Relaxed surfaces of Cu9AgBe5Si5Te20 (I-4)

Miller indices refer to the conventional cell with roughly a = 13.2 Å, c = 11.5 Å. A slab's termination, or an adsorbate's site, needn't be the most stable one. Unless it was free, the lattice is the bulk crystal's, which may come from another functional.

A (121) slab (2 Ag, 10 Be, 18 Cu, 10 Si and 40 Te atoms), relaxed in r2SCAN+rVV10 with the first 30 atoms held:
80
Lattice="10.9487 0 0 1.8719 17.3924 0 0 0 24.2694" pbc="T T F"
Ag 8.5 3.347 10.478
Cu 2.29 6.811 10.455
Cu 7.04 10.293 10.5
Cu 11.84 13.781 10.463
Cu 5.625 17.287 10.494
Te 1.379 0.513 11.189
Te 5.996 4.058 11.23
Te 10.892 7.481 11.18
Te 4.69 10.95 11.227
Te 9.478 14.419 11.171
Cu 4.725 13.457 11.744
Cu 1.492 3.001 11.787
Cu 6.184 6.548 11.799
Cu 10.949 9.975 11.789
Cu 9.497 16.895 11.826
Te 3.813 7.269 12.444
Te 5.298 0.358 12.464
Te 8.595 10.748 12.464
Te 2.396 14.24 12.47
Te 10.145 3.816 12.579
Be 5.31 2.703 13.129
Be 10.115 6.189 13.112
Be 3.866 9.617 13.094
Be 8.658 13.123 13.064
Be 2.449 16.604 13.1
Te 6.417 13.891 13.617
Te 7.846 6.832 13.725
Te 11.14 17.291 13.75
Te 3.056 3.364 13.781
Te 1.618 10.336 13.75
Te 0.564 1.544 7.249
Te 8.615 15.418 7.207
Te 5.341 5.024 7.273
Te 10.124 8.574 7.254
Te 3.945 11.957 7.277
Te 9.376 4.741 8.225
Be 6.684 0.052 8.403
Te 4.576 1.17 8.41
Be 0.482 3.592 8.42
Te 3.148 8.127 8.416
Te 7.887 11.607 8.438
Te 1.733 15.059 8.386
Be 5.265 7.05 8.477
Be 10.025 10.579 8.477
Be 3.849 13.994 8.457
Si 10.849 0.083 9.124
Si 4.6 3.596 9.14
Si 9.411 7.107 9.103
Si 7.947 14.034 9.139
Si 3.211 10.546 9.161
Te 8.46 0.744 9.789
Te 2.233 4.361 9.81
Te 7.038 7.855 9.812
Te 11.797 11.334 9.84
Te 5.587 14.833 9.808
Si 3.063 5.854 14.428
Si 7.809 9.31 14.413
Si 1.573 12.824 14.429
Si 6.383 16.315 14.4
Si 9.272 2.371 14.461
Te 6.888 3.12 15.007
Te 11.645 6.625 15.034
Te 5.424 10.006 14.992
Te 10.136 13.564 14.969
Te 3.992 17.06 14.99
Cu 1.628 2.193 15.444
Cu 6.423 5.649 15.395
Cu 11.146 9.165 15.419
Cu 9.699 16.107 15.394
Ag 4.966 12.754 15.555
Cu 6.577 0.93 16.019
Cu 11.326 4.422 16.036
Cu 5.176 7.824 16.011
Cu 9.867 11.376 16.006
Cu 3.428 14.982 16.109
Te 10.416 2.294 16.735
Te 4.249 5.713 16.687
Te 8.969 9.243 16.684
Te 7.527 16.196 16.674
Te 2.554 12.841 16.785

A (310) slab (3 Ag, 15 Be, 27 Cu, 15 Si and 60 Te atoms), relaxed in r2SCAN+rVV10 with the first 40 atoms held:
120
Lattice="11.5111 0 0 -5.7555 20.8264 0 0 0 25.0297" pbc="T T F"
Te 4.362 6.245 11.365
Te 10.002 2.074 11.459
Si -0.023 4.142 11.538
Cu 5.794 4.128 11.543
Cu -0.038 8.337 11.512
Si 5.779 8.341 11.526
Te -1.508 10.434 11.52
Si 0 12.496 11.549
Cu 5.756 12.496 11.549
Te 4.271 14.59 11.496
Te -1.493 18.76 11.485
Cu 0.038 0.037 11.556
Si 5.732 0.024 11.56
Te 4.246 2.091 11.639
Te -1.493 6.232 11.613
Te 4.271 10.401 11.602
Te -1.508 14.558 11.578
Cu -0.038 16.655 11.586
Si 5.779 16.65 11.573
Te 4.362 18.747 11.733
Cu 8.625 2.083 13.602
Te 1.394 3.981 13.635
Te 7.249 4.23 13.648
Ag 2.878 6.248 13.632
Be 8.633 6.248 13.632
Te 7.249 8.266 13.616
Te 1.394 8.514 13.629
Be 2.871 10.446 13.613
Te 1.508 12.467 13.611
Te 7.24 12.549 13.644
Be -2.871 14.56 13.599
Cu 2.886 14.609 13.632
Te -4.246 16.571 13.64
Te 1.509 16.751 13.623
Cu -2.87 18.714 13.631
Te 1.485 20.773 13.62
Te 1.508 0.029 13.652
Be 2.871 2.05 13.651
Cu 8.625 10.413 13.662
Be 2.884 18.763 13.664
Te 4.58 18.677 6.68
Te 4.296 1.995 6.919
Te 4.341 10.333 6.92
Te -1.467 14.449 6.894
Te -1.41 6.169 6.954
Te 9.869 1.915 7.374
Te 4.115 6.071 7.357
Te -1.637 10.237 7.426
Te 4.102 14.429 7.423
Te -1.68 18.56 7.393
Cu -0.466 4.077 7.947
Cu 5.276 8.242 7.934
Cu -0.475 12.41 7.946
Cu 5.3 16.613 7.913
Cu -0.528 20.741 7.945
Si 5.178 20.584 8.162
Si 5.039 3.905 8.346
Si -0.767 16.366 8.313
Si -0.705 8.078 8.404
Si 5.04 12.25 8.359
Ag 3.34 18.921 9.148
Cu 3.284 10.719 9.241
Cu -2.526 14.87 9.218
Cu 3.276 2.405 9.259
Cu 9.014 6.569 9.26
Te 7.317 4.284 9.414
Be 2.852 6.398 9.427
Te 7.3 12.635 9.45
Te 1.556 0.142 9.453
Te 7.189 0.176 9.487
Be 8.581 2.21 9.452
Te 1.498 4.316 9.497
Te 1.571 8.463 9.453
Te 7.259 8.503 9.47
Be -2.913 10.576 9.485
Te 1.492 12.613 9.488
Be 2.817 14.687 9.487
Te 1.469 16.698 9.454
Te -4.268 16.82 9.502
Be -2.918 18.894 9.476
Te -1.378 14.529 15.517
Te 4.318 2.053 15.607
Te -1.432 6.212 15.581
Te 4.314 10.358 15.561
Te 4.312 18.709 15.631
Si 11.483 0.016 15.707
Te 10.036 2.112 15.735
Si 5.748 4.171 15.734
Si -0.064 8.375 15.716
Si 5.712 12.492 15.712
Te 4.327 14.638 15.749
Si -0.019 16.673 15.683
Te -1.477 10.489 15.786
Te -1.452 18.788 15.753
Cu 5.946 0.016 15.889
Cu 0.159 4.16 15.919
Te 4.394 6.313 15.914
Cu 6.012 8.393 15.917
Cu 0.228 12.498 15.883
Cu 5.987 16.7 15.926
Cu 2.363 2.246 17.147
Be 8.169 1.857 17.201
Be 2.413 6.085 17.222
Cu 8.183 6.262 17.206
Be 8.126 10.204 17.205
Cu 2.391 10.491 17.154
Be 2.426 14.401 17.181
Ag -3.46 14.739 17.233
Be -3.343 18.644 17.234
Cu 2.381 18.786 17.213
Te 7.16 4.001 17.791
Te 1.369 8.235 17.759
Te 6.995 12.259 17.833
Te 1.357 16.524 17.767
Te -4.375 20.803 17.766
Te 7.136 0.035 18.133
Te 1.426 12.56 18.119
Te 1.352 4.271 18.151
Te 7.204 8.339 18.156
Te -4.515 16.963 18.25

A (122) slab (5 Ag, 25 Be, 45 Cu, 25 Si and 100 Te atoms), relaxed in r2SCAN+rVV10 with the first 40 atoms held:
200
Lattice="17.4929 0 0 -7.5748 27.7329 0 0 0 22.8798" pbc="T T F"
Te 10.112 16.851 11.317
Te 0.157 1.501 11.367
Si 2.616 2.193 11.441
Te 6.155 5.68 11.443
Te 2.236 6.88 11.384
Si 4.628 7.719 11.441
Ag 0.722 9.126 11.441
Te 11.836 9.85 11.416
Cu 14.299 10.549 11.436
Be 10.459 11.861 11.439
Te 4.117 12.529 11.351
Si 6.553 13.271 11.431
Cu 2.708 14.649 11.421
Te -3.657 15.415 11.441
Cu -1.172 16.059 11.441
Be 12.467 17.447 11.411
Te 6.123 18.106 11.363
Si 8.566 18.858 11.418
Te -1.685 20.971 11.442
Cu 0.8 21.587 11.393
Be -3.065 22.992 11.441
Te 8.107 23.658 11.377
Cu 6.7 25.779 11.433
Te 0.299 26.555 11.431
Te 4.12 0.128 11.487
Be 6.461 0.807 11.462
Te 13.791 2.828 11.504
Cu 16.218 3.606 11.451
Cu 12.404 4.981 11.454
Be 8.487 6.388 11.453
Te -1.874 8.355 11.501
Te 8.091 11.231 11.454
Te 0.266 13.932 11.495
Te 2.235 19.472 11.54
Cu 4.673 20.202 11.462
Te -5.422 22.331 11.457
Si 10.552 24.388 11.475
Te 4.268 25.024 11.496
Cu 2.796 27.119 11.484
Te 9.908 4.417 11.563
Te 10.25 4.478 6.689
Te 12.232 9.787 6.909
Te -3.261 15.326 6.91
Te -1.184 20.811 6.915
Te -3.503 27.514 6.886
Te -5.16 21.693 6.963
Te 0.509 26.434 7.007
Te 6.165 5.316 7.1
Te 2.215 6.688 7.138
Te 8.187 10.835 7.065
Te 4.242 12.269 7.115
Te 10.194 16.387 7.074
Te 0.175 1.198 7.189
Te 6.234 17.78 7.184
Te 8.031 23.37 7.196
Te 13.733 2.843 7.32
Te -1.729 8.382 7.336
Te 0.29 13.967 7.33
Te 4.142 25.026 7.304
Te 2.315 19.447 7.358
Cu 2.563 1.515 7.896
Cu 16.201 3.074 7.898
Be 12.303 4.666 7.894
Cu 4.569 7.071 7.914
Cu 0.75 8.557 7.879
Cu 6.602 12.585 7.901
Cu 2.776 14.13 7.879
Cu 8.61 18.143 7.919
Cu 4.785 19.66 7.912
Ag 10.627 23.582 7.949
Cu 6.601 25.275 7.884
Si 8.431 5.564 8.028
Be 14.334 10.175 7.976
Be -1.163 15.739 7.968
Be 0.889 21.24 8
Be 2.667 26.776 7.994
Si 10.406 10.967 8.142
Si -3.026 21.955 8.125
Si 12.419 16.51 8.151
Si -1.422 27.548 8.235
Ag 9.372 3.286 9.07
Cu 11.322 8.757 9.125
Cu 13.316 14.317 9.144
Cu -2.151 19.827 9.146
Be 1.759 5.704 9.235
Te 1.39 10.565 9.231
Be 3.781 11.283 9.212
Cu -0.306 25.368 9.213
Be 17.282 0.148 9.27
Te 3.04 3.551 9.332
Te 5.044 9.114 9.342
Cu 7.489 9.899 9.349
Te 7.029 14.635 9.339
Cu 9.48 15.361 9.314
Be 5.742 16.776 9.262
Te 9.021 20.234 9.326
Cu 11.474 21.038 9.302
Be 7.662 22.325 9.265
Cu -3.774 26.661 9.268
Te 10.842 0.852 9.394
Si 13.357 1.442 9.386
Te 6.845 1.976 9.395
Cu 5.492 4.308 9.374
Te -0.651 4.983 9.376
Te 12.769 6.452 9.375
Si 15.293 6.983 9.377
Te 8.968 7.615 9.41
Te -2.699 12.025 9.375
Si -0.168 12.556 9.364
Te 10.967 13.101 9.403
Te 3.351 16.05 9.387
Te -0.708 17.561 9.396
Si 1.827 18.086 9.414
Te -4.521 18.664 9.367
Te 5.296 21.599 9.403
Te 1.27 23.106 9.373
Si 3.788 23.643 9.383
Te -2.591 24.129 9.365
Te -6.357 25.846 9.429
Te 7.311 27.153 9.357
Te 10.854 13.244 13.44
Te 3.144 16.172 13.395
Te -4.699 18.816 13.403
Te 1.3 23.03 13.413
Be 3.591 23.685 13.45
Te -2.685 24.381 13.431
Te 10.881 0.808 13.506
Be 13.173 1.47 13.479
Te 6.911 2.191 13.467
Te -0.745 4.989 13.518
Cu 1.741 5.555 13.533
Be 15.171 6.963 13.476
Te 8.882 7.732 13.479
Si 11.345 8.377 13.526
Te 5.196 9.085 13.537
Cu 3.787 11.23 13.533
Te -2.63 11.919 13.497
Be -0.346 12.653 13.483
Si 13.287 13.941 13.519
Te 6.983 14.741 13.499
Te -0.694 17.473 13.495
Be 1.608 18.146 13.521
Si -2.26 19.509 13.526
Te 9.015 20.292 13.515
Te 5.155 21.667 13.508
Si -0.225 25.079 13.495
Te 7.137 27.202 13.497
Si 9.361 2.875 13.573
Te 3.22 3.466 13.565
Te 12.876 6.31 13.555
Te 1.267 10.77 13.58
Cu 5.555 17.094 13.645
Cu 11.501 21.059 13.614
Te -6.531 25.838 13.57
Cu 17.082 0.482 13.659
Cu 5.676 4.476 13.662
Cu 7.683 10.02 13.678
Cu 7.526 22.691 13.688
Cu -4.034 26.611 13.668
Ag 9.689 15.843 13.878
Si 16.217 2.723 14.496
Si 4.708 19.383 14.492
Si 6.618 24.929 14.494
Si 0.63 8.649 14.632
Cu 14.107 10.033 14.927
Si 2.595 14.298 14.896
Cu 2.596 26.637 14.939
Cu 6.25 0.346 15.044
Be 2.625 1.656 15.025
Cu 12.164 4.412 15.009
Cu 8.16 5.859 15.034
Be 4.56 7.281 14.967
Cu 10.076 11.38 14.971
Be 6.473 12.946 14.977
Cu -1.458 15.635 14.97
Cu -3.405 22.547 14.989
Be 10.429 24.019 15.047
Cu 12.142 17.045 15.079
Be 8.606 18.502 15.082
Ag 0.575 21.11 15.148
Te 13.874 2.621 15.478
Te -1.689 8.258 15.458
Te 2.426 19.17 15.542
Te 4.265 24.832 15.451
Te 2.243 7.044 15.616
Te 0.232 13.876 15.554
Te 9.79 4.018 15.735
Te 11.751 9.588 15.65
Te 4.2 12.617 15.725
Te -3.801 15.124 15.664
Te -1.989 20.593 15.741
Te 0.247 26.183 15.673
Te -5.742 22.307 15.831
Te 0.388 1.504 15.917
Te 5.821 5.616 15.933
Te 7.747 11.262 15.901
Te 6.364 18.137 15.875
Te -3.643 27.727 15.929
Te 8.241 23.74 15.97
Te 9.954 17.087 16.284

A (122) slab (5 Ag, 25 Be, 45 Cu, 25 Si and 100 Te atoms), relaxed in r2SCAN+rVV10 with the first 40 atoms held:
200
Lattice="17.4929 0 0 -7.5748 27.7329 0 0 0 22.8798" pbc="T T F"
Te 10.112 16.851 11.317
Te 0.157 1.501 11.367
Si 2.616 2.193 11.441
Te 6.155 5.68 11.443
Te 2.236 6.88 11.384
Si 4.628 7.719 11.441
Ag 0.722 9.126 11.441
Te 11.836 9.85 11.416
Cu 14.299 10.549 11.436
Be 10.459 11.861 11.439
Te 4.117 12.529 11.351
Si 6.553 13.271 11.431
Cu 2.708 14.649 11.421
Te -3.657 15.415 11.441
Cu -1.172 16.059 11.441
Be 12.467 17.447 11.411
Te 6.123 18.106 11.363
Si 8.566 18.858 11.418
Te -1.685 20.971 11.442
Cu 0.8 21.587 11.393
Be -3.065 22.992 11.441
Te 8.107 23.658 11.377
Cu 6.7 25.779 11.433
Te 0.299 26.555 11.431
Te 4.12 0.128 11.487
Be 6.461 0.807 11.462
Te 13.791 2.828 11.504
Cu 16.218 3.606 11.451
Cu 12.404 4.981 11.454
Be 8.487 6.388 11.453
Te -1.874 8.355 11.501
Te 8.091 11.231 11.454
Te 0.266 13.932 11.495
Te 2.235 19.472 11.54
Cu 4.673 20.202 11.462
Te -5.422 22.331 11.457
Si 10.552 24.388 11.475
Te 4.268 25.024 11.496
Cu 2.796 27.119 11.484
Te 9.908 4.417 11.563
Te 10.25 4.472 6.693
Te 12.224 9.786 6.908
Te -3.279 15.323 6.914
Te -1.222 20.814 6.919
Te -5.195 21.701 6.906
Te -3.486 27.512 6.854
Te 8.197 10.836 7.028
Te 10.201 16.394 7.008
Te 0.505 26.429 7.004
Te 6.177 5.309 7.081
Te 4.261 12.3 7.146
Te 0.203 1.235 7.23
Te 2.233 6.715 7.16
Te 6.257 17.831 7.235
Te 8.041 23.386 7.198
Te 13.732 2.843 7.32
Te -1.734 8.385 7.334
Te 0.279 13.969 7.327
Te 4.138 25.029 7.309
Te 2.29 19.456 7.358
Cu 2.611 1.51 7.907
Cu 16.192 3.085 7.901
Be 12.301 4.666 7.896
Cu 4.6 7.066 7.924
Cu 0.74 8.564 7.88
Cu 6.636 12.583 7.917
Cu 2.758 14.138 7.878
Cu 8.656 18.144 7.939
Cu 4.752 19.677 7.91
Cu 6.597 25.275 7.881
Si 8.431 5.545 8.042
Be 14.321 10.175 7.976
Be -1.184 15.737 7.969
Be 0.847 21.244 8
Ag 10.646 23.594 7.952
Be 2.654 26.776 7.995
Si 10.391 10.94 8.166
Si 12.383 16.473 8.18
Si -3.095 21.913 8.158
Si -1.437 27.508 8.264
Ag 9.364 3.279 9.075
Cu 11.311 8.758 9.127
Cu 13.292 14.317 9.149
Be 1.759 5.704 9.24
Te 1.387 10.569 9.23
Be 3.78 11.276 9.221
Cu -2.183 19.822 9.153
Cu -0.338 25.379 9.212
Be 17.286 0.141 9.286
Te 3.049 3.558 9.332
Te 5.055 9.118 9.343
Cu 7.507 9.917 9.326
Te 7.05 14.643 9.341
Cu 9.516 15.395 9.275
Be 5.741 16.766 9.278
Te 9.039 20.245 9.329
Cu 11.516 21.045 9.279
Be 7.665 22.329 9.265
Cu -3.738 26.649 9.252
Te 10.84 0.852 9.395
Si 13.355 1.442 9.389
Te 6.845 1.964 9.391
Cu 5.509 4.303 9.365
Te -0.652 4.989 9.379
Te 12.766 6.453 9.376
Si 15.288 6.988 9.376
Te 8.964 7.611 9.408
Te -2.707 12.024 9.375
Si -0.176 12.558 9.364
Te 10.958 13.096 9.4
Te 3.347 16.052 9.384
Te -0.718 17.558 9.396
Si 1.816 18.087 9.415
Te -4.534 18.652 9.367
Te 5.293 21.605 9.402
Te 1.254 23.109 9.371
Si 3.774 23.643 9.387
Te -2.609 24.119 9.361
Te -6.346 25.849 9.433
Te 7.312 27.152 9.354
Te 10.856 13.245 13.442
Te 3.145 16.179 13.394
Te -4.696 18.817 13.404
Te 1.305 23.032 13.412
Te -2.683 24.382 13.431
Te 10.883 0.806 13.507
Be 13.179 1.461 13.486
Te 6.913 2.191 13.467
Te -0.749 4.981 13.52
Cu 1.735 5.558 13.534
Be 15.175 6.956 13.476
Te 8.883 7.731 13.48
Si 11.347 8.376 13.525
Te 5.189 9.089 13.537
Cu 3.783 11.241 13.539
Te -2.631 11.921 13.496
Be -0.348 12.655 13.484
Si 13.289 13.945 13.518
Te 6.975 14.744 13.497
Te -0.694 17.477 13.493
Be 1.607 18.154 13.528
Si -2.256 19.515 13.527
Te 9.007 20.287 13.514
Te 5.156 21.664 13.505
Be 3.6 23.684 13.463
Si -0.221 25.079 13.495
Te 7.135 27.199 13.496
Si 9.363 2.872 13.573
Te 3.215 3.47 13.563
Te 12.876 6.309 13.555
Te 1.264 10.769 13.581
Cu 11.491 21.055 13.61
Te -6.537 25.84 13.568
Cu 17.074 0.492 13.663
Cu 5.673 4.471 13.661
Cu 7.677 10.014 13.675
Cu 5.552 17.106 13.65
Cu 7.522 22.702 13.691
Cu -4.038 26.607 13.666
Ag 9.682 15.837 13.878
Si 16.208 2.71 14.501
Si 4.705 19.379 14.5
Si 6.611 24.916 14.497
Si 0.627 8.651 14.641
Cu 14.106 10.036 14.929
Si 2.592 14.288 14.872
Cu 2.601 26.635 14.942
Cu 6.249 0.345 15.041
Be 2.614 1.658 15.024
Cu 12.164 4.413 15.012
Cu 8.157 5.857 15.033
Be 4.552 7.285 14.964
Cu 10.081 11.382 14.976
Be 6.466 12.948 14.973
Cu -1.458 15.641 14.971
Cu -3.39 22.547 14.993
Be 10.423 24.02 15.043
Cu 12.144 17.046 15.079
Be 8.599 18.498 15.081
Ag 0.579 21.118 15.15
Te 13.868 2.62 15.487
Te -1.693 8.258 15.46
Te 4.263 24.832 15.471
Te 2.238 7.043 15.617
Te 0.232 13.881 15.551
Te 2.423 19.172 15.555
Te 9.788 4.021 15.733
Te 11.751 9.587 15.651
Te 4.199 12.621 15.73
Te -3.799 15.125 15.666
Te -1.984 20.59 15.745
Te 0.247 26.187 15.671
Te -5.735 22.312 15.818
Te 3.93 0 15.922
Te 0.386 1.504 15.928
Te 5.816 5.622 15.928
Te 7.747 11.266 15.891
Te 6.362 18.133 15.887
Te 8.244 23.737 15.979
Te 9.955 17.086 16.279
